Relaxed surfaces of Zr5B8PbCd2 (P3m1)

Miller indices refer to the conventional cell with roughly a = 3.2 Å, c = 24.5 Å. A slab's termination, or an adsorbate's site, needn't be the most stable one. Unless it was free, the lattice is the bulk crystal's, which may come from another functional.

A (0001) slab (8 B, 2 Cd, 1 Pb and 5 Zr atoms), relaxed in r2SCAN with the first 12 atoms held:
16
Lattice="3.1985 0 0 -1.5992 2.77 0 0 0 36.5165" pbc="T T F"
Zr 0 0 12.412
B 1.599 0.923 14.112
B 0 1.847 14.119
Zr 0 0 15.887
B 1.599 0.923 17.654
B 0 1.847 17.656
Zr 0 0 19.425
B 1.599 0.923 21.194
B 0 1.847 21.196
Zr 0 0 22.962
B 1.599 0.923 24.729
B 0 1.847 24.737
Cd 1.599 0.923 7.323
Cd 0 1.847 9.856
Zr 0 0 26.425
Pb 1.599 0.923 29.165

A (11-20) slab (56 B, 14 Cd, 7 Pb and 35 Zr atoms), relaxed in r2SCAN:
112
Lattice="5.5399 0 0 0 24.4418 0 0 0 24.5954" pbc="T T F"
Pb 3.795 9.375 6.995
Zr 0.006 6.676 7.322
Zr 0.032 17.749 7.384
Zr 0.017 0.016 7.478
Zr 0.019 3.476 7.487
Zr 0.017 20.985 7.49
B 1.928 1.766 7.638
B 3.652 1.762 7.638
B 3.688 5.229 7.582
B 1.906 5.254 7.562
Cd 3.245 12.255 7.572
Cd 1.825 14.902 7.617
B 1.888 19.196 7.582
B 3.676 19.186 7.576
B 1.924 22.701 7.635
B 3.645 22.696 7.635
Pb 0.955 9.439 8.594
Cd 0.557 12.421 8.76
Cd 4.597 14.975 8.859
Zr 2.807 6.962 8.994
Zr 2.762 17.493 9.043
Zr 2.788 0.014 9.115
B 0.931 1.757 9.108
B 4.651 1.757 9.109
Zr 2.796 3.533 9.102
B 0.943 5.265 9.09
B 4.656 5.273 9.1
B 0.921 19.202 9.105
B 4.631 19.204 9.099
Zr 2.782 20.931 9.098
B 0.925 22.713 9.105
B 4.645 22.712 9.104
Pb 3.767 9.643 10.451
Zr 0.018 0.015 10.712
B 1.862 1.778 10.719
B 3.722 1.777 10.718
Zr 0.027 3.553 10.716
B 3.73 5.34 10.698
B 1.878 5.352 10.695
Zr 0.034 7.012 10.656
Cd 3.562 12.583 10.685
Cd 1.835 14.93 10.739
Zr 0.006 17.467 10.668
B 1.848 19.147 10.702
B 3.702 19.137 10.7
Zr 0.01 20.926 10.714
B 1.855 22.696 10.716
B 3.714 22.694 10.716
Zr 2.788 0.014 12.298
B 0.951 1.777 12.298
B 4.634 1.779 12.298
Zr 2.8 3.577 12.298
B 0.959 5.346 12.298
B 4.651 5.354 12.298
Zr 2.815 7.054 12.298
Pb 0.966 9.611 12.298
Cd 0.815 12.525 12.298
Cd 4.627 14.94 12.298
Zr 2.772 17.464 12.298
B 0.927 19.141 12.298
B 4.621 19.145 12.298
Zr 2.778 20.909 12.298
B 0.943 22.697 12.298
B 4.626 22.698 12.298
Zr 0.018 0.015 13.884
B 1.862 1.778 13.876
B 3.722 1.777 13.877
Zr 0.027 3.553 13.879
B 3.73 5.34 13.898
B 1.878 5.352 13.901
Zr 0.034 7.012 13.94
Cd 3.562 12.583 13.911
Cd 1.835 14.93 13.856
Zr 0.006 17.467 13.928
B 1.848 19.147 13.894
B 3.702 19.137 13.896
Zr 0.01 20.926 13.881
B 1.855 22.696 13.879
B 3.714 22.694 13.879
Pb 3.767 9.643 14.145
Zr 2.788 0.014 15.48
B 0.931 1.757 15.487
B 4.651 1.757 15.486
Zr 2.796 3.533 15.494
B 0.943 5.265 15.506
B 4.656 5.273 15.495
B 0.921 19.202 15.49
B 4.631 19.204 15.496
Zr 2.782 20.931 15.497
B 0.925 22.713 15.491
B 4.645 22.712 15.491
Zr 2.807 6.962 15.602
Zr 2.762 17.493 15.553
Cd 4.597 14.975 15.736
Cd 0.557 12.421 15.835
Pb 0.955 9.439 16.001
B 1.928 1.766 16.958
B 3.652 1.762 16.957
B 3.688 5.229 17.014
B 1.906 5.254 17.033
Cd 3.245 12.255 17.024
Cd 1.825 14.902 16.978
B 1.888 19.196 17.014
B 3.676 19.186 17.019
B 1.924 22.701 16.96
B 3.645 22.696 16.96
Zr 0.017 0.016 17.118
Zr 0.019 3.476 17.108
Zr 0.017 20.985 17.106
Zr 0.032 17.749 17.211
Zr 0.006 6.676 17.274
Pb 3.795 9.375 17.6

A (11-24) slab (56 B, 14 Cd, 7 Pb and 35 Zr atoms), relaxed in r2SCAN with the first 48 atoms held:
112
Lattice="5.5399 0 0 0 25.2651 0 0 0 27.8333" pbc="T T F"
Zr 2.77 1.399 11.718
Pb 3.693 7.661 11.704
B 1.847 21.126 11.922
B 3.693 21.124 11.921
Zr 2.77 15.648 12.141
B 0.923 3.109 12.166
B 4.617 3.116 12.168
Cd 3.693 10.491 12.445
Zr 0 22.838 12.37
Zr 2.77 4.759 12.598
B 0.923 17.293 12.572
B 4.617 17.299 12.573
B 3.693 24.549 12.818
B 1.847 24.55 12.818
Cd 1.847 12.802 13.05
Zr 2.77 19.01 13.021
Zr 0 0.994 13.265
Pb 0.923 7.256 13.251
B 0.923 20.719 13.469
B 4.617 20.721 13.469
B 1.847 2.711 13.715
B 3.693 2.704 13.713
Zr 0 15.243 13.689
Zr 2.77 22.433 13.917
Cd 0.923 10.086 13.992
Zr 0 4.354 14.145
B 1.847 16.894 14.121
B 3.693 16.888 14.119
B 0.923 24.144 14.365
B 4.617 24.145 14.365
Cd 4.617 12.397 14.597
Zr 0 18.605 14.568
Zr 2.77 0.589 14.813
Pb 3.693 6.851 14.798
B 1.847 20.316 15.016
B 3.693 20.314 15.016
Zr 2.77 14.838 15.236
B 0.923 2.299 15.26
B 4.617 2.306 15.262
Cd 3.693 9.681 15.539
Zr 0 22.028 15.464
Zr 2.77 3.949 15.692
B 0.923 16.483 15.666
B 4.617 16.489 15.668
B 1.847 23.741 15.912
B 3.693 23.739 15.912
Cd 1.847 11.992 16.144
Zr 2.77 18.2 16.116
Zr 5.501 17.192 7.509
B 1.864 18.524 8.017
B 3.655 18.53 8.014
Zr 5.534 20.304 8.384
Cd 4.488 14.102 8.503
B 1.904 21.923 8.949
B 3.63 21.92 8.949
Zr 2.744 16.547 9.045
Zr 0.001 23.667 9.248
Cd 3.498 11.454 9.505
B 0.903 18.178 9.502
B 4.611 18.186 9.506
Cd 1.684 13.664 9.711
B 1.908 0.07 9.848
B 3.625 0.068 9.85
Zr 2.762 19.842 9.917
Pb 0.906 7.879 9.998
Zr 5.538 1.799 10.154
B 0.907 21.564 10.378
B 4.627 21.564 10.378
Cd 0.772 10.797 10.473
Zr 5.535 16.104 10.567
B 1.882 3.496 10.703
B 3.65 3.491 10.711
Zr 2.768 23.251 10.823
Zr 5.535 4.979 10.863
B 1.839 17.711 11.037
B 3.687 17.711 11.033
B 0.907 24.947 11.259
B 4.629 24.947 11.259
Zr 5.537 19.427 11.492
Cd 4.73 13.217 11.558
Zr 5.537 0.165 16.343
B 0.909 19.917 16.572
B 4.63 19.917 16.572
Pb 0.863 6.326 16.715
B 1.843 1.881 16.817
B 3.69 1.871 16.811
Zr 5.528 14.63 16.982
Zr 2.769 21.607 17.006
Cd 1.226 9.251 17.143
B 1.888 16.098 17.12
B 3.655 16.106 17.126
Zr 5.522 3.454 17.301
B 0.91 23.286 17.448
B 4.628 23.285 17.448
Cd 4.89 11.594 17.676
Zr 5.538 17.818 17.683
Zr 2.77 24.992 17.912
B 1.909 19.523 17.986
B 3.63 19.524 17.985
B 0.91 1.377 18.348
Cd 4.114 8.755 18.312
B 4.619 1.386 18.35
Pb 3.568 5.905 18.574
Zr 0 21.188 18.585
Zr 2.767 3.006 18.825
B 1.898 22.916 18.887
B 3.635 22.914 18.882
Zr 5.538 24.499 19.446
B 1.876 0.995 19.829
B 3.64 1.002 19.813
Pb 0.714 5.169 20.037
Zr 0.013 2.248 20.428

A (11-23) slab (56 B, 14 Cd, 7 Pb and 35 Zr atoms), relaxed in r2SCAN with the first 45 atoms held:
112
Lattice="5.5399 0 0 2.77 24.9082 0 0 0 27.1168" pbc="T T F"
B 1.847 3.982 11.443
B 3.693 3.975 11.442
B 3.693 21.632 11.648
B 7.387 21.634 11.649
Cd 4.617 13.704 11.722
Zr 5.54 5.649 11.77
Zr 5.54 23.37 11.989
Zr 2.77 16.18 12.208
B 0.923 0.197 12.33
B 4.617 0.199 12.33
Pb 3.693 8.182 12.268
B 6.463 17.849 12.535
B 4.617 17.855 12.537
Zr 2.77 1.933 12.671
Cd 3.693 11.052 12.831
Zr 2.77 19.591 12.877
B 0.923 3.667 13.011
B 4.617 3.674 13.013
B 4.617 21.326 13.218
B 6.463 21.324 13.218
Zr 2.77 5.34 13.34
Cd 1.847 13.396 13.291
Zr 2.77 23.062 13.559
Pb 0.923 7.874 13.837
Zr 5.54 15.872 13.777
B 4.617 24.799 13.9
B 6.463 24.798 13.899
B 3.693 17.541 14.105
B 7.387 17.547 14.106
Zr 5.54 1.625 14.24
Cd 6.463 10.744 14.4
Zr 5.54 19.283 14.447
B 1.847 3.366 14.582
B 3.693 3.359 14.58
B 3.693 21.016 14.787
B 7.387 21.018 14.787
Zr 5.54 5.032 14.909
Cd 4.617 13.088 14.86
Zr 5.54 22.754 15.128
Zr 2.77 15.564 15.346
Pb 3.693 7.566 15.406
B 3.693 24.49 15.469
B 7.387 24.491 15.469
B 4.617 17.239 15.675
B 6.463 17.233 15.674
Zr 5.499 17.419 7.496
B 3.656 18.784 7.911
B 7.406 18.778 7.916
Zr 5.537 20.585 8.17
B 3.632 22.237 8.63
B 7.445 22.239 8.632
Cd 4.498 14.358 8.718
Zr 5.539 24.003 8.822
Pb 3.681 8.711 8.89
Zr 2.749 16.865 9.07
B 0.856 0.793 9.315
B 4.68 0.797 9.318
B 4.613 18.541 9.424
B 6.447 18.532 9.419
Zr 2.766 2.544 9.512
Cd 3.395 11.612 9.507
Zr 2.763 20.222 9.727
B 0.887 4.271 9.96
B 4.655 4.272 9.955
Zr 2.779 5.765 10.015
Cd 1.76 14 10.007
B 4.627 21.972 10.08
B 6.449 21.973 10.08
Pb 6.455 8.383 10.375
Zr 2.769 23.685 10.417
Zr 5.542 16.53 10.613
B 1.859 0.5 10.75
B 3.678 0.5 10.749
Cd 6.248 11.298 10.952
B 3.689 18.166 10.975
B 7.381 18.168 10.978
Zr 5.539 2.258 11.09
Zr 5.538 19.909 11.324
Zr 2.767 1.306 15.794
Cd 3.651 10.489 15.794
Zr 2.768 18.955 16.027
B 0.928 3.04 16.149
B 4.614 3.049 16.153
B 4.63 20.717 16.366
B 6.449 20.715 16.366
Zr 2.77 4.685 16.528
Zr 2.769 22.432 16.696
Cd 2.018 12.945 16.837
B 4.628 24.142 17.034
B 6.45 24.142 17.032
Zr 5.526 15.459 17.102
B 3.654 16.939 17.155
B 7.42 16.931 17.153
Zr 5.541 0.975 17.387
Cd 1.167 10.064 17.371
Pb 0.871 7.13 17.532
Zr 5.541 18.682 17.603
B 1.853 2.665 17.714
B 3.682 2.657 17.709
B 3.628 20.411 17.796
B 7.449 20.41 17.801
Cd 4.875 12.364 17.905
Zr 5.532 4.299 18.079
Zr 5.542 22.115 18.292
B 3.632 23.868 18.484
B 7.442 23.866 18.484
Cd 3.997 9.391 18.554
Zr 2.771 0.591 18.952
B 0.879 2.371 19.215
B 4.643 2.368 19.219
Pb 3.666 6.563 19.274
Zr 2.787 3.695 19.704

A (11-25) slab (56 B, 14 Cd, 7 Pb and 35 Zr atoms), relaxed in r2SCAN with the first 51 atoms held:
112
Lattice="5.5399 0 0 2.77 25.7166 0 0 0 28.48" pbc="T T F"
Zr 2.77 4.178 11.86
Cd 3.693 9.909 12.052
Zr 2.77 15.075 12.06
B 3.693 20.554 12.17
B 7.387 20.556 12.17
Zr 5.54 0.38 12.3
B 4.617 16.697 12.59
B 6.463 16.691 12.588
Pb 0.923 6.632 12.663
Zr 5.54 22.238 12.72
B 3.693 2.06 12.85
Cd 1.847 12.18 12.795
B 1.847 2.067 12.852
Zr 2.77 18.378 13.14
B 3.693 23.919 13.27
B 7.387 23.92 13.271
Zr 5.54 3.681 13.38
Cd 6.463 9.412 13.572
Zr 5.54 14.578 13.58
B 4.617 20.059 13.69
B 6.463 20.057 13.69
Zr 5.54 25.599 13.82
B 1.847 16.2 14.11
B 3.693 16.194 14.108
Pb 3.693 6.134 14.183
Zr 2.77 21.74 14.24
Cd 4.617 11.682 14.315
B 0.923 1.562 14.37
B 4.617 1.57 14.372
Zr 5.54 17.881 14.66
B 4.617 23.423 14.791
B 6.463 23.421 14.79
Zr 2.77 3.184 14.9
Cd 3.693 8.915 15.092
Zr 2.77 14.081 15.1
B 3.693 19.56 15.21
B 7.387 19.562 15.21
Zr 2.77 25.102 15.34
B 4.617 15.702 15.63
B 6.463 15.696 15.628
Pb 0.923 5.637 15.703
Cd 1.847 11.185 15.835
Zr 5.54 21.243 15.76
B 1.847 1.073 15.892
B 3.693 1.065 15.89
Zr 2.77 17.384 16.18
B 3.693 22.924 16.31
B 7.387 22.926 16.311
Zr 5.54 2.686 16.42
Cd 0.923 8.417 16.612
Zr 5.54 13.583 16.62
Zr 5.503 16.902 7.529
B 3.658 18.208 8.117
B 7.405 18.201 8.115
Cd 4.493 13.752 8.333
Zr 5.539 19.957 8.59
Zr 2.753 16.172 9.016
Cd 3.56 11.031 9.214
B 7.444 21.537 9.249
B 3.631 21.535 9.251
Cd 1.717 13.264 9.436
B 4.618 17.773 9.585
B 6.447 17.765 9.578
Zr 5.541 23.259 9.651
Zr 2.764 19.401 10.094
Cd 6.436 10.431 10.396
B 3.625 24.886 10.351
B 7.45 24.89 10.354
Zr 5.539 15.623 10.511
B 4.627 21.091 10.657
B 6.449 21.091 10.657
Zr 2.767 0.924 10.773
Pb 3.66 7.133 11.033
B 3.69 17.203 11.079
B 7.382 17.206 11.08
Zr 2.768 22.75 11.198
B 0.887 2.576 11.449
B 4.651 2.584 11.439
Cd 4.647 12.727 11.356
Zr 5.537 18.89 11.639
B 4.632 24.424 11.735
B 6.446 24.424 11.735
B 4.632 19.056 16.743
B 6.448 19.055 16.743
Zr 5.538 24.584 16.843
B 1.889 15.181 17.026
B 3.659 15.182 17.035
Zr 2.77 20.725 17.277
B 0.919 0.54 17.413
B 4.616 0.553 17.421
Cd 4.769 10.693 17.391
Pb 3.589 4.999 17.586
Zr 5.539 16.854 17.709
Cd 3.739 7.918 17.848
B 4.628 22.374 17.815
B 6.452 22.374 17.815
Zr 2.752 2.088 17.994
B 3.63 18.585 18.127
B 7.451 18.586 18.127
Zr 2.77 24.05 18.381
Zr 5.539 20.211 18.829
B 4.624 25.675 18.918
B 6.452 25.671 18.918
B 3.64 21.916 19.229
B 7.439 21.918 19.233
Pb 0.756 4.576 19.286
Zr 5.554 1.546 19.51
Zr 5.539 23.46 19.881
B 3.646 25.204 20.357
B 7.417 25.198 20.367
Pb 3.341 3.641 20.762
Zr 2.774 0.692 21.044

A (11-24) slab (56 B, 14 Cd, 7 Pb and 35 Zr atoms), relaxed in r2SCAN with the first 56 atoms held:
112
Lattice="5.5399 0 0 0 25.2651 0 0 0 29.1258" pbc="T T F"
B 0.923 24.954 11.909
B 4.617 24.955 11.91
Cd 4.617 13.207 12.141
Zr 0 19.415 12.113
Pb 3.693 7.661 12.343
Zr 2.77 1.399 12.357
B 1.847 21.126 12.561
B 3.693 21.124 12.56
B 0.923 3.109 12.805
B 4.617 3.116 12.807
Zr 2.77 15.648 12.78
Zr 0 22.838 13.009
Cd 3.693 10.491 13.084
Zr 2.77 4.759 13.236
B 0.923 17.293 13.211
B 4.617 17.299 13.212
B 3.693 24.549 13.457
B 1.847 24.55 13.457
Cd 1.847 12.802 13.689
Zr 2.77 19.01 13.66
Zr 0 0.994 13.904
Pb 0.923 7.256 13.89
B 0.923 20.719 14.107
B 4.617 20.721 14.108
Zr 0 15.243 14.327
B 1.847 2.711 14.354
B 3.693 2.704 14.352
Cd 0.923 10.086 14.631
Zr 2.77 22.433 14.556
Zr 0 4.354 14.784
B 1.847 16.894 14.759
B 3.693 16.888 14.758
B 0.923 24.144 15.004
B 4.617 24.145 15.004
Cd 4.617 12.397 15.236
Zr 0 18.605 15.207
Pb 3.693 6.851 15.437
Zr 2.77 0.589 15.451
B 1.847 20.316 15.655
B 3.693 20.314 15.655
B 0.923 2.299 15.899
B 4.617 2.306 15.901
Zr 2.77 14.838 15.875
Zr 0 22.028 16.103
Cd 3.693 9.681 16.178
Zr 2.77 3.949 16.331
B 0.923 16.483 16.305
B 4.617 16.489 16.307
B 1.847 23.741 16.551
B 3.693 23.739 16.551
Cd 1.847 11.992 16.783
Zr 2.77 18.2 16.754
Zr 0 0.185 16.999
Pb 0.923 6.446 16.984
B 0.923 19.91 17.202
B 4.617 19.911 17.202
Cd 1.496 14.343 7.936
Zr 0.014 17.198 8.104
B 1.875 18.543 8.652
B 3.655 18.532 8.657
Cd 0.467 11.656 8.866
Cd 4.353 14.054 8.903
Zr 0.004 20.309 9.018
B 1.906 21.926 9.588
B 3.628 21.921 9.593
Zr 2.751 16.538 9.655
Cd 3.384 11.13 9.948
Zr 0.001 23.678 9.894
B 0.909 18.167 10.132
B 4.619 18.17 10.129
B 1.908 0.073 10.487
B 3.629 0.071 10.487
Zr 2.769 19.841 10.558
Zr 5.534 1.793 10.796
Cd 1.837 13.615 10.787
B 0.909 21.563 11.016
B 4.629 21.563 11.015
Zr 5.526 16.081 11.197
B 1.881 3.517 11.345
B 3.654 3.493 11.351
Zr 5.513 4.959 11.547
Cd 0.824 10.624 11.527
Zr 2.769 23.253 11.464
B 1.839 17.705 11.667
B 3.692 17.697 11.664
B 1.845 1.901 17.461
B 3.694 1.885 17.452
Cd 1.032 9.302 17.48
Zr 0.026 14.644 17.575
Zr 2.769 21.605 17.644
B 1.888 16.098 17.761
B 3.66 16.09 17.764
Zr 5.534 3.49 17.921
B 0.908 23.29 18.093
B 4.629 23.29 18.09
Zr 0.005 17.82 18.319
Zr 2.766 25 18.545
B 1.908 19.525 18.627
B 3.633 19.521 18.627
Pb 3.663 6.145 18.921
B 0.911 1.405 18.995
B 4.625 1.412 18.989
Zr 5.534 21.181 19.218
Zr 2.781 3.021 19.502
B 1.908 22.923 19.516
B 3.633 22.918 19.519
Zr 5.528 24.525 20.092
B 3.652 0.985 20.445
B 1.883 1.001 20.463
Pb 0.783 5.238 20.545
Zr 5.506 2.273 21.086
Pb 3.64 4.895 22.029

A (11-21) slab (56 B, 14 Cd, 7 Pb and 35 Zr atoms), relaxed in r2SCAN with the first 44 atoms held:
112
Lattice="5.5399 0 0 2.77 24.4941 0 0 0 26.0148" pbc="T T F"
B 3.693 18.881 10.967
B 7.387 18.888 10.968
Zr 5.54 20.653 11.083
B 3.693 22.416 11.199
B 7.387 22.418 11.199
Zr 5.54 24.183 11.314
B 0.923 1.454 11.43
B 4.617 1.456 11.43
Zr 2.77 3.218 11.545
B 0.923 4.982 11.661
B 4.617 4.989 11.661
Zr 2.77 6.684 11.772
Pb 6.463 9.26 11.941
Cd 6.463 12.179 12.132
Cd 4.617 14.563 12.287
Zr 2.77 17.081 12.452
B 4.617 18.783 12.564
B 6.463 18.777 12.563
Zr 2.77 20.548 12.679
B 4.617 22.313 12.795
B 6.463 22.311 12.794
Zr 2.77 24.078 12.91
B 3.693 1.349 13.026
B 1.847 1.351 13.026
Zr 5.54 3.114 13.141
B 1.847 4.885 13.257
B 3.693 4.877 13.256
Zr 5.54 6.579 13.368
Pb 3.693 9.155 13.536
Cd 3.693 12.074 13.727
Cd 1.847 14.458 13.883
Zr 5.54 16.976 14.048
B 3.693 18.673 14.159
B 7.387 18.679 14.159
Zr 5.54 20.444 14.275
B 3.693 22.207 14.39
B 7.387 22.209 14.39
Zr 5.54 23.974 14.506
B 0.923 1.245 14.621
B 4.617 1.247 14.622
Zr 2.77 3.01 14.737
B 0.923 4.773 14.852
B 4.617 4.781 14.853
Zr 2.77 6.475 14.964
Zr 5.548 17.693 7.575
Cd 7.141 14.863 7.831
B 3.663 19.114 7.853
B 7.418 19.12 7.855
Zr 5.544 20.925 7.877
B 3.632 22.625 8.13
B 7.448 22.628 8.13
Zr 5.539 24.394 8.09
Zr 2.763 3.375 8.33
B 0.858 1.641 8.363
B 4.677 1.643 8.362
Zr 2.743 6.593 8.418
Pb 6.558 9.318 8.36
B 4.646 5.152 8.534
B 0.891 5.125 8.551
Cd 5.977 12.209 8.779
Cd 4.458 14.766 8.906
Zr 2.76 17.338 9.222
B 4.623 19.045 9.373
B 6.452 19.041 9.376
Zr 2.77 20.766 9.474
B 4.63 22.544 9.599
B 6.45 22.545 9.599
Zr 2.769 24.287 9.72
B 1.859 1.536 9.826
B 3.678 1.537 9.826
Zr 5.538 3.314 9.937
Pb 3.727 9.271 9.924
B 1.856 5.048 10.07
B 3.683 5.044 10.06
Zr 5.549 6.745 10.097
Cd 3.327 12.21 10.168
Cd 1.821 14.654 10.812
Zr 5.533 17.213 10.826
Cd 6.455 11.987 15.184
Pb 6.5 9.037 15.454
Cd 4.722 14.452 15.715
Zr 2.758 16.896 15.712
B 6.453 18.612 15.75
B 4.625 18.615 15.756
Zr 2.771 20.341 15.881
B 4.63 22.123 15.993
B 6.45 22.124 15.993
Zr 2.769 23.865 16.099
B 1.858 1.114 16.22
B 3.678 1.113 16.221
Zr 5.538 2.885 16.34
B 1.854 4.625 16.44
B 3.679 4.613 16.448
Zr 5.532 6.292 16.648
Cd 3.89 11.812 16.87
Cd 1.972 14.238 17.191
Pb 3.68 8.776 17.259
B 3.67 18.497 17.278
B 7.42 18.508 17.271
Zr 5.567 17.055 17.379
Zr 5.544 20.288 17.486
B 3.632 22.01 17.459
B 7.45 22.013 17.458
B 0.857 1.022 17.687
B 4.676 1.023 17.687
Zr 5.538 23.76 17.73
Zr 2.763 2.733 17.944
B 0.887 4.488 17.955
B 4.644 4.507 17.977
Cd 6.773 11.357 18.097
Zr 2.748 5.912 18.297
Pb 0.967 8.528 18.862

A (10-14) slab (40 B, 10 Cd, 5 Pb and 25 Zr atoms), relaxed in r2SCAN with the first 27 atoms held:
80
Lattice="3.1985 0 0 0 26.8359 0 0 0 27.5036" pbc="T T F"
B 0 0.09 11.595
Cd 1.599 11.783 11.827
Cd 0 14.34 11.972
B 0 18.949 12.034
Zr 1.599 17.02 12.173
B 1.599 26.543 12.435
Zr 0 24.55 12.546
B 1.599 22.558 12.656
Zr 1.599 5.243 12.917
B 0 3.315 13.057
Pb 0 7.975 13.142
B 0 22.175 13.496
Zr 1.599 20.185 13.608
B 0 18.192 13.719
B 1.599 2.927 13.895
Zr 0 0.936 14.006
B 1.599 25.782 14.118
Cd 0 10.64 14.35
Cd 1.599 13.197 14.495
B 1.599 17.805 14.557
Zr 0 15.876 14.696
B 0 25.399 14.958
Zr 1.599 23.407 15.069
B 0 21.414 15.179
Zr 0 4.099 15.44
B 1.599 2.171 15.58
Pb 1.599 6.832 15.665
Pb 0 10.129 7.457
Zr 0 26.725 7.595
Zr 1.599 7.325 7.697
B 1.599 24.927 7.779
B 0 5.634 8.132
B 0 24.468 8.43
Zr 1.599 22.471 8.598
Cd 0 12.962 8.692
B 1.599 5.179 8.81
B 0 20.576 8.823
Zr 0 3.227 8.989
B 1.599 1.199 9.092
Cd 1.599 15.459 9.329
B 1.599 20.124 9.463
Zr 0 18.246 9.67
B 0 0.83 9.899
B 0 23.679 10.133
Zr 1.599 25.697 10.081
Pb 1.599 9.243 10.278
Zr 0 6.416 10.391
B 1.599 4.475 10.529
B 1.599 23.302 10.966
Zr 0 21.336 11.138
B 1.599 19.341 11.208
B 0 4.072 11.349
Zr 1.599 2.075 11.479
B 1.599 21.018 16.005
Zr 0 19.032 16.066
B 1.599 17.058 16.25
B 0 1.793 16.399
Zr 1.599 26.619 16.47
B 0 24.646 16.656
Cd 1.599 9.567 16.778
B 0 16.675 17.082
Cd 0 12.061 17.202
Zr 1.599 14.73 17.188
B 1.599 24.273 17.492
Zr 0 22.212 17.613
B 1.599 20.21 17.7
Zr 1.599 2.901 17.949
B 0 1.035 18.116
B 0 19.771 18.381
Pb 0 5.51 18.626
Zr 1.599 17.933 18.628
B 1.599 0.603 18.759
B 0 15.922 18.761
Zr 0 25.608 19.017
Cd 0 8.451 19.219
B 1.599 23.531 19.249
B 1.599 15.448 19.44
B 0 23.343 19.697
Cd 1.599 10.996 19.779
Zr 0 13.786 19.85

A (11-21) slab (56 B, 14 Cd, 7 Pb and 35 Zr atoms), relaxed in r2SCAN with the first 42 atoms held:
112
Lattice="5.5399 0 0 2.77 24.4941 0 0 0 26.0022" pbc="T T F"
Cd 4.617 14.563 11.039
Zr 2.77 17.081 11.203
B 4.617 18.783 11.315
B 6.463 18.777 11.314
Zr 2.77 20.548 11.43
B 4.617 22.313 11.546
B 6.463 22.311 11.546
Zr 2.77 24.078 11.661
B 3.693 1.349 11.777
B 1.847 1.351 11.777
Zr 5.54 3.114 11.892
B 1.847 4.885 12.008
B 3.693 4.877 12.008
Zr 5.54 6.579 12.119
Pb 3.693 9.155 12.287
Cd 3.693 12.074 12.478
Cd 1.847 14.458 12.634
Zr 5.54 16.976 12.799
B 3.693 18.673 12.91
B 7.387 18.679 12.911
Zr 5.54 20.444 13.026
B 3.693 22.207 13.141
B 7.387 22.209 13.142
Zr 5.54 23.974 13.257
B 0.923 1.245 13.373
B 4.617 1.247 13.373
Zr 2.77 3.01 13.488
B 0.923 4.773 13.603
B 4.617 4.781 13.604
Zr 2.77 6.475 13.715
Pb 6.463 9.051 13.883
Cd 6.463 11.97 14.074
Cd 4.617 14.354 14.23
Zr 2.77 16.872 14.395
B 4.617 18.574 14.506
B 6.463 18.568 14.506
Zr 2.77 20.34 14.622
B 4.617 22.104 14.737
B 6.463 22.102 14.737
Zr 2.77 23.87 14.853
B 1.847 1.142 14.969
B 3.693 1.141 14.968
Pb 6.384 9.238 7.067
Cd 6.152 12.122 7.809
Zr 2.795 17.586 7.919
Cd 4.577 14.754 7.959
B 4.651 19.016 8.206
B 6.441 19.008 8.202
Zr 2.776 20.813 8.225
Zr 2.77 24.29 8.437
B 4.68 22.52 8.477
B 6.402 22.517 8.478
Pb 3.625 9.163 8.645
B 1.91 1.537 8.709
B 3.631 1.534 8.708
Zr 5.537 3.274 8.671
Zr 5.547 6.509 8.721
B 1.881 5.034 8.881
B 3.666 5.026 8.888
Cd 3.437 12.136 9.082
Cd 1.836 14.71 9.173
Zr 5.532 17.231 9.558
B 3.684 18.927 9.729
B 7.397 18.93 9.724
Zr 5.543 20.657 9.823
B 3.681 22.44 9.945
B 7.401 22.439 9.945
Zr 5.541 24.181 10.067
B 0.91 1.435 10.172
B 4.63 1.435 10.173
Zr 2.772 3.212 10.284
B 0.919 4.943 10.405
B 4.632 4.956 10.408
Zr 2.784 6.643 10.433
Pb 6.425 9.199 10.375
Cd 6.388 12.152 10.921
Zr 5.538 2.893 15.071
B 1.846 4.672 15.203
B 3.698 4.662 15.199
Zr 5.535 6.34 15.366
Pb 3.62 8.911 15.948
Cd 3.413 11.835 15.905
Zr 5.534 16.807 16.044
Cd 1.849 14.294 16.073
B 3.683 18.508 16.097
B 7.396 18.512 16.103
Zr 5.542 20.237 16.228
B 3.681 22.018 16.34
B 7.4 22.017 16.341
Zr 5.54 23.76 16.446
B 0.911 1.001 16.563
B 4.628 1.001 16.564
Zr 2.772 2.773 16.691
B 0.914 4.482 16.797
B 4.624 4.491 16.799
Zr 2.769 6.167 16.953
Cd 6.054 11.491 17.147
Cd 4.627 14.147 17.339
B 4.652 18.4 17.619
B 6.44 18.394 17.623
Pb 6.418 8.574 17.717
Zr 2.792 16.945 17.715
Zr 2.775 20.182 17.834
B 4.68 21.906 17.806
B 6.401 21.902 17.806
B 1.902 0.915 18.041
B 3.634 0.916 18.04
Zr 2.77 23.651 18.077
Zr 5.54 2.591 18.29
B 1.876 4.397 18.329
B 3.65 4.396 18.324
Zr 5.556 5.767 18.642
